Relaxed structures from a DFT study of SiMe3(NEt2) adsorbed on amorphous Si3N4 with 4.3 NH2 and 4.3 NH per nm²

They can include metastable forms and reference structures, such as a clean host or a free molecule. Learned potentials proposed many of the starting structures, and made any amorphous part.

A slab (C7H47N47Si32), relaxed in r2SCAN+rVV10 with the first 39 atoms held:
133
Lattice="10.7284 0 0 0.5929 10.8538 0 0 0 30" pbc="T T F"
H 2.188 4.547 5
H 5.754 2.33 5.18
H 10.494 4.261 5.169
H 3.997 7.335 5.398
H 6.981 8.052 5.417
H 3.483 2.948 5.589
H 6.258 10.457 5.727
H 5.228 4.859 5.786
Si 1.007 4.577 5.898
H 1.956 8.568 6.009
H 10.335 1.802 6.179
N 3.734 6.919 6.282
Si 5.192 1.868 6.478
N 3.711 2.662 6.536
N 8.811 6.255 6.483
H 2.967 10.382 6.474
N 5.474 0.144 6.553
H 8.732 0.884 6.606
H 11.187 8.916 6.608
N 0.959 6.191 6.706
Si 7.428 7.49 6.714
N 8.138 0.096 6.828
Si 4.791 5.75 6.882
Si 2.231 7.385 6.867
N 10.335 8.554 7.019
N 1.193 3.546 7.276
Si 10.277 6.88 7.401
N 3.258 10.443 7.433
Si 10.619 2.415 7.501
N 6.178 6.616 7.522
Si 6.697 0.455 7.707
N 6.376 2.136 7.84
Si 2.889 3.427 7.774
Si 9.291 9.658 7.783
Si 8.696 4.95 7.914
N 7.897 8.588 7.904
N 9.094 3.269 7.985
N 3.942 4.813 8.137
N 2.371 7.853 8.543
Si 2.254 0.797 8.612
N 0.533 1.136 8.563
Si 3.482 9.261 8.635
Si 7.497 3.029 8.836
N 9.804 5.959 8.788
N 7.272 4.738 8.887
N 3.072 2.262 8.997
N 4.979 8.646 9.034
Si 6.643 8.91 9.038
Si 6.424 6.199 9.215
N 7.097 10.527 9.341
N 9.641 10.517 9.319
Si 3.911 5.104 9.819
N 3.406 10.563 9.809
Si 10.519 0.267 9.903
Si 1.958 7.074 10.11
N 7.046 7.583 10.083
N 5.008 6.284 10.237
N 2.287 5.351 10.27
N 7.789 2.46 10.457
Si 10.031 5.745 10.453
Si 8.414 10.335 10.509
Si 3.647 2.45 10.62
N 4.626 3.796 10.598
Si 4.71 7.937 10.638
N 0.952 9.68 10.624
N 10.529 4.115 10.837
N 11.101 7.06 10.768
N 4.735 1.267 11.227
N 3.034 7.993 11.156
Si 4.372 10.705 11.248
N 10.478 1.356 11.275
Si 9.432 2.777 11.279
Si 1.466 4.264 11.401
Si 10.613 8.578 11.436
N 8.93 8.86 11.383
Si 6.443 1.777 11.532
H 5.062 4.06 11.472
N 8.711 6.01 11.509
N 2.222 2.692 11.585
Si 7.888 7.491 11.557
N 5.284 9.281 11.614
Si 2.133 9.362 11.847
N 7.378 0.396 11.896
Si 1.267 1.395 12.231
H 8.604 5.306 12.231
N 2.948 10.823 12.323
H 5.389 9.101 12.604
H 7.745 10.639 12.67
N 6.197 2.822 12.868
N 8.993 3.21 12.908
N 0.845 8.818 12.889
N 1.618 4.976 12.962
N 6.966 7.438 13.009
H 6.858 3.537 13.127
H 1.304 5.929 13.076
H 5.286 2.916 13.284
H 8.523 2.471 13.42
H 9.835 3.435 13.43
H 7.085 6.6 13.561
H 0.942 8.157 13.646
H 6.914 8.238 13.633
N 0.782 1.82 13.838
H 1.358 4.401 13.751
H 4.574 7.846 14.147
H 5.056 10.699 14.067
H 10.698 1.31 14.166
H 8.609 0.122 14.274
H 5.984 0.654 14.354
H 1.524 1.691 14.516
H 9.158 8.008 14.659
C 5.21 0.057 14.839
H 3.659 9.218 14.797
C 4.264 8.349 15.065
C 8.407 0.258 15.34
N 6.41 9.656 15.296
H 7.939 1.234 15.489
H 4.149 1.824 15.47
H 3.622 7.659 15.617
C 8.911 8.105 15.718
H 9.371 0.269 15.859
C 4.543 0.907 15.917
C 5.46 8.728 15.931
H 8.35 7.217 16.018
Si 7.997 9.703 16.049
H 6.011 7.816 16.186
H 9.847 8.104 16.285
H 3.707 0.386 16.389
H 5.249 1.193 16.7
H 5.091 9.134 16.885
C 7.869 9.914 17.91
H 6.796 0.002 18.186
H 7.295 9.105 18.368
H 8.863 9.904 18.365

A slab (C7H47N47Si32), relaxed in r2SCAN+rVV10 with the first 39 atoms held:
133
Lattice="10.7284 0 0 0.5929 10.8538 0 0 0 30" pbc="T T F"
H 2.188 4.547 5
H 5.754 2.33 5.18
H 10.494 4.261 5.169
H 3.997 7.335 5.398
H 6.981 8.052 5.417
H 3.483 2.948 5.589
H 6.258 10.457 5.727
H 5.228 4.859 5.786
Si 1.007 4.577 5.898
H 1.956 8.568 6.009
H 10.335 1.802 6.179
N 3.734 6.919 6.282
Si 5.192 1.868 6.478
N 3.711 2.662 6.536
N 8.811 6.255 6.483
H 2.967 10.382 6.474
N 5.474 0.144 6.553
H 8.732 0.884 6.606
H 11.187 8.916 6.608
N 0.959 6.191 6.706
Si 7.428 7.49 6.714
N 8.138 0.096 6.828
Si 4.791 5.75 6.882
Si 2.231 7.385 6.867
N 10.335 8.554 7.019
N 1.193 3.546 7.276
Si 10.277 6.88 7.401
N 3.258 10.443 7.433
Si 10.619 2.415 7.501
N 6.178 6.616 7.522
Si 6.697 0.455 7.707
N 6.376 2.136 7.84
Si 2.889 3.427 7.774
Si 9.291 9.658 7.783
Si 8.696 4.95 7.914
N 7.897 8.588 7.904
N 9.094 3.269 7.985
N 3.942 4.813 8.137
N 2.371 7.853 8.543
Si 2.254 0.797 8.612
N 0.533 1.136 8.563
Si 3.482 9.261 8.635
Si 7.497 3.029 8.836
N 9.804 5.959 8.788
N 7.272 4.739 8.887
N 3.071 2.263 8.997
N 4.979 8.646 9.034
Si 6.642 8.91 9.038
Si 6.423 6.199 9.215
N 7.096 10.527 9.34
N 9.64 10.519 9.319
Si 3.91 5.104 9.819
N 3.406 10.563 9.808
Si 10.519 0.267 9.902
Si 1.958 7.074 10.109
N 7.044 7.583 10.084
N 5.008 6.284 10.236
N 2.286 5.35 10.27
N 7.788 2.46 10.457
Si 10.031 5.746 10.453
Si 8.413 10.336 10.509
Si 3.645 2.45 10.621
N 4.624 3.797 10.599
Si 4.71 7.936 10.638
N 0.951 9.68 10.622
N 10.528 4.116 10.836
N 11.101 7.06 10.767
N 4.734 1.268 11.227
N 3.034 7.993 11.156
Si 4.371 10.705 11.246
N 10.476 1.357 11.274
Si 9.431 2.778 11.279
Si 1.465 4.264 11.401
Si 10.612 8.578 11.434
N 8.929 8.861 11.381
Si 6.442 1.778 11.532
H 5.06 4.061 11.473
N 8.711 6.012 11.51
N 2.22 2.692 11.586
Si 7.887 7.493 11.557
N 5.283 9.281 11.614
Si 2.132 9.362 11.846
N 7.377 0.396 11.896
Si 1.265 1.395 12.231
H 8.599 5.304 12.228
N 2.946 10.823 12.321
H 5.383 9.104 12.606
H 7.739 10.638 12.668
N 6.197 2.822 12.869
N 8.992 3.213 12.907
N 0.844 8.819 12.887
N 1.617 4.975 12.962
N 6.966 7.435 13.01
H 6.856 3.54 13.124
H 1.302 5.928 13.079
H 5.284 2.92 13.281
H 8.52 2.478 13.423
H 9.834 3.44 13.429
H 7.109 6.608 13.573
H 0.94 8.158 13.644
H 6.892 8.241 13.626
N 0.777 1.813 13.839
H 1.361 4.399 13.752
H 4.95 10.675 14.034
H 4.542 7.813 14.107
H 10.687 1.307 14.158
H 8.507 0.198 14.304
H 5.869 0.656 14.31
H 1.514 1.672 14.52
H 9.126 8.097 14.692
H 3.584 9.166 14.737
C 5.102 0.055 14.801
C 4.206 8.313 15.018
N 6.319 9.668 15.275
C 8.279 0.334 15.365
H 4.011 1.814 15.403
H 7.782 1.299 15.493
H 3.572 7.609 15.563
C 8.851 8.184 15.746
H 9.231 0.375 15.904
C 4.418 0.91 15.865
C 5.378 8.725 15.901
H 8.306 7.28 16.03
Si 7.889 9.757 16.058
H 5.944 7.828 16.173
H 3.59 0.382 16.342
H 9.773 8.205 16.334
H 5.117 1.22 16.645
H 4.983 9.13 16.845
C 7.715 9.968 17.915
H 6.606 0.041 18.177
H 7.156 9.143 18.363
H 8.698 9.991 18.393

A slab (C7H47N47Si32), relaxed in r2SCAN+rVV10 with the first 39 atoms held:
133
Lattice="10.7284 0 0 0.5929 10.8538 0 0 0 30" pbc="T T F"
H 2.188 4.547 5
H 5.754 2.33 5.18
H 10.494 4.261 5.169
H 3.997 7.335 5.398
H 6.981 8.052 5.417
H 3.483 2.948 5.589
H 6.258 10.457 5.727
H 5.228 4.859 5.786
Si 1.007 4.577 5.898
H 1.956 8.568 6.009
H 10.335 1.802 6.179
N 3.734 6.919 6.282
Si 5.192 1.868 6.478
N 3.711 2.662 6.536
N 8.811 6.255 6.483
H 2.967 10.382 6.474
N 5.474 0.144 6.553
H 8.732 0.884 6.606
H 11.187 8.916 6.608
N 0.959 6.191 6.706
Si 7.428 7.49 6.714
N 8.138 0.096 6.828
Si 4.791 5.75 6.882
Si 2.231 7.385 6.867
N 10.335 8.554 7.019
N 1.193 3.546 7.276
Si 10.277 6.88 7.401
N 3.258 10.443 7.433
Si 10.619 2.415 7.501
N 6.178 6.616 7.522
Si 6.697 0.455 7.707
N 6.376 2.136 7.84
Si 2.889 3.427 7.774
Si 9.291 9.658 7.783
Si 8.696 4.95 7.914
N 7.897 8.588 7.904
N 9.094 3.269 7.985
N 3.942 4.813 8.137
N 2.371 7.853 8.543
Si 2.258 0.794 8.616
N 0.535 1.135 8.563
Si 3.484 9.261 8.629
Si 7.496 3.03 8.838
N 9.804 5.959 8.789
N 7.273 4.741 8.891
N 3.076 2.26 8.994
N 4.978 8.627 8.999
Si 6.637 8.916 9.038
Si 6.424 6.2 9.214
N 7.099 10.53 9.344
N 9.64 10.511 9.321
Si 3.916 5.103 9.821
N 3.422 10.559 9.808
Si 10.521 0.262 9.899
Si 1.958 7.073 10.1
N 7.043 7.587 10.091
N 5.013 6.287 10.25
N 2.288 5.35 10.258
N 7.786 2.463 10.459
Si 10.039 5.743 10.453
Si 8.417 10.332 10.516
Si 3.652 2.449 10.617
N 4.628 3.796 10.596
Si 4.694 7.947 10.615
N 0.963 9.675 10.607
N 10.529 4.111 10.835
N 11.106 7.057 10.763
N 3.03 7.994 11.143
N 4.74 1.271 11.236
N 10.475 1.351 11.271
Si 9.432 2.772 11.275
Si 4.377 10.709 11.261
Si 1.471 4.261 11.387
Si 10.632 8.576 11.431
N 8.95 8.859 11.396
Si 6.446 1.776 11.541
H 5.074 4.029 11.476
N 8.73 6.022 11.518
Si 7.908 7.5 11.543
N 2.221 2.692 11.573
N 5.262 9.281 11.583
Si 2.143 9.371 11.84
N 7.378 0.391 11.897
Si 1.267 1.401 12.222
H 8.574 5.313 12.226
N 2.943 10.835 12.318
H 5.748 9.119 12.458
H 7.862 10.689 12.734
N 6.19 2.855 12.843
N 9 3.196 12.911
N 1.64 4.991 12.937
N 0.859 8.831 12.876
H 1.348 5.955 13.026
N 6.969 7.585 13.006
H 6.276 6.854 13.127
H 6.901 3.477 13.192
H 8.553 2.436 13.414
H 5.353 2.799 13.398
H 9.85 3.416 13.424
H 1.361 4.439 13.736
H 0.922 8.268 13.715
N 0.78 1.848 13.825
H 7.518 7.635 13.854
H 9.592 10.002 14.079
H 10.728 1.302 14.172
H 9.566 7.435 14.236
H 1.534 1.753 14.496
H 10.563 6.08 14.684
H 8.166 9.525 15.028
H 8.223 5.515 15.144
H 2.264 6.371 15.096
C 9.922 6.865 15.102
C 9.127 10.047 15.067
H 8.312 0.24 15.298
H 1.635 10.375 15.529
C 8.738 6.212 15.812
H 2.747 7.925 15.779
N 10.728 7.741 15.938
C 2.355 6.936 16.025
H 8.02 6.963 16.152
Si 10.27 9.355 16.373
C 1.101 10.385 16.482
H 0.275 0.568 16.739
H 9.07 5.654 16.69
H 3.087 6.423 16.655
C 1.015 7.062 16.74
H 0.652 6.068 17.034
H 1.779 10.008 17.252
H 1.16 7.608 17.68
H 8.453 8.893 18.014
C 9.406 9.426 18.038
H 9.202 10.46 18.331
H 10.014 8.978 18.829

A slab (C7H47N47Si32), relaxed in r2SCAN+rVV10 with the first 39 atoms held:
133
Lattice="10.7284 0 0 0.5929 10.8538 0 0 0 30" pbc="T T F"
H 2.188 4.547 5
H 5.754 2.33 5.18
H 10.494 4.261 5.169
H 3.997 7.335 5.398
H 6.981 8.052 5.417
H 3.483 2.948 5.589
H 6.258 10.457 5.727
H 5.228 4.859 5.786
Si 1.007 4.577 5.898
H 1.956 8.568 6.009
H 10.335 1.802 6.179
N 3.734 6.919 6.282
Si 5.192 1.868 6.478
N 3.711 2.662 6.536
N 8.811 6.255 6.483
H 2.967 10.382 6.474
N 5.474 0.144 6.553
H 8.732 0.884 6.606
H 11.187 8.916 6.608
N 0.959 6.191 6.706
Si 7.428 7.49 6.714
N 8.138 0.096 6.828
Si 4.791 5.75 6.882
Si 2.231 7.385 6.867
N 10.335 8.554 7.019
N 1.193 3.546 7.276
Si 10.277 6.88 7.401
N 3.258 10.443 7.433
Si 10.619 2.415 7.501
N 6.178 6.616 7.522
Si 6.697 0.455 7.707
N 6.376 2.136 7.84
Si 2.889 3.427 7.774
Si 9.291 9.658 7.783
Si 8.696 4.95 7.914
N 7.897 8.588 7.904
N 9.094 3.269 7.985
N 3.942 4.813 8.137
N 2.371 7.853 8.543
Si 2.263 0.795 8.616
N 0.54 1.135 8.557
Si 3.485 9.261 8.629
Si 7.497 3.029 8.835
N 9.798 5.965 8.787
N 7.275 4.74 8.894
N 3.074 2.263 9.002
N 4.979 8.625 8.998
Si 6.637 8.919 9.038
Si 6.423 6.199 9.216
N 7.102 10.531 9.343
N 9.646 10.52 9.311
Si 3.918 5.095 9.826
N 3.428 10.56 9.808
Si 10.527 0.265 9.892
Si 1.966 7.068 10.102
N 7.031 7.592 10.101
N 5.012 6.283 10.248
N 2.293 5.345 10.274
N 7.793 2.451 10.449
Si 10.038 5.745 10.446
Si 8.427 10.339 10.506
Si 3.65 2.449 10.629
N 4.628 3.792 10.602
Si 4.703 7.944 10.616
N 0.968 9.682 10.609
N 10.526 4.11 10.805
N 11.112 7.053 10.76
N 3.036 7.994 11.142
N 4.74 1.27 11.249
N 10.478 1.355 11.259
Si 9.436 2.773 11.257
Si 4.377 10.707 11.266
Si 1.456 4.259 11.39
Si 10.641 8.575 11.419
N 8.966 8.863 11.361
Si 6.453 1.772 11.534
H 5.094 4.008 11.479
N 8.733 6.031 11.519
Si 7.922 7.516 11.539
N 2.218 2.695 11.592
N 5.256 9.277 11.591
Si 2.146 9.367 11.839
N 7.382 0.383 11.896
Si 1.259 1.393 12.226
H 8.576 5.32 12.224
N 2.941 10.833 12.317
H 5.801 9.138 12.436
H 7.844 10.661 12.716
N 6.239 2.902 12.791
N 9.027 3.219 12.893
N 0.86 8.812 12.875
N 1.542 4.962 12.962
N 7.05 7.684 13.033
H 7.006 3.491 13.081
H 1.159 5.888 13.087
H 6.352 6.979 13.243
H 8.598 2.469 13.423
H 9.876 3.473 13.389
H 5.532 2.792 13.5
H 0.969 8.145 13.625
H 1.305 4.355 13.736
N 0.736 1.796 13.828
H 7.663 7.757 13.835
H 3.915 4.54 13.881
H 5.486 5.288 13.977
H 10.633 1.288 14.107
H 3.619 2.13 14.176
H 3.636 6.937 14.243
H 1.45 1.621 14.524
C 4.605 5.034 14.575
H 7.866 5.13 14.635
C 3.945 6.31 15.085
H 4.856 1.389 15.2
C 3.893 1.904 15.21
H 7.449 2.093 15.508
H 3.154 1.201 15.608
N 5.006 4.097 15.618
C 7.631 5.393 15.669
H 3.054 6.078 15.674
H 7.2 6.397 15.685
H 4.627 6.883 15.718
C 3.971 3.17 16.059
H 2.996 3.675 16.063
H 8.577 5.434 16.217
C 7.288 2.466 16.523
Si 6.493 4.164 16.495
H 6.663 1.737 17.045
H 8.254 2.492 17.035
H 4.161 2.887 17.101
C 6.231 4.695 18.275
H 5.82 5.707 18.325
H 5.54 4.033 18.802
H 7.173 4.687 18.831
